Relaxed crystal structures

In5Bi3 (I4/mcm), no spin, relaxed in r2SCAN+rVV10:
{"group": "I4/mcm", "cell": {"a": 8.423, "c": 12.706}, "sites": [["In", "4c", 0, 0, 0], ["In", "16l", 0.1447, 0.6447, 0.166], ["Bi", "8h", 0.3452, 0.8452, 0], ["Bi", "4a", 0, 0, 0.25]]}
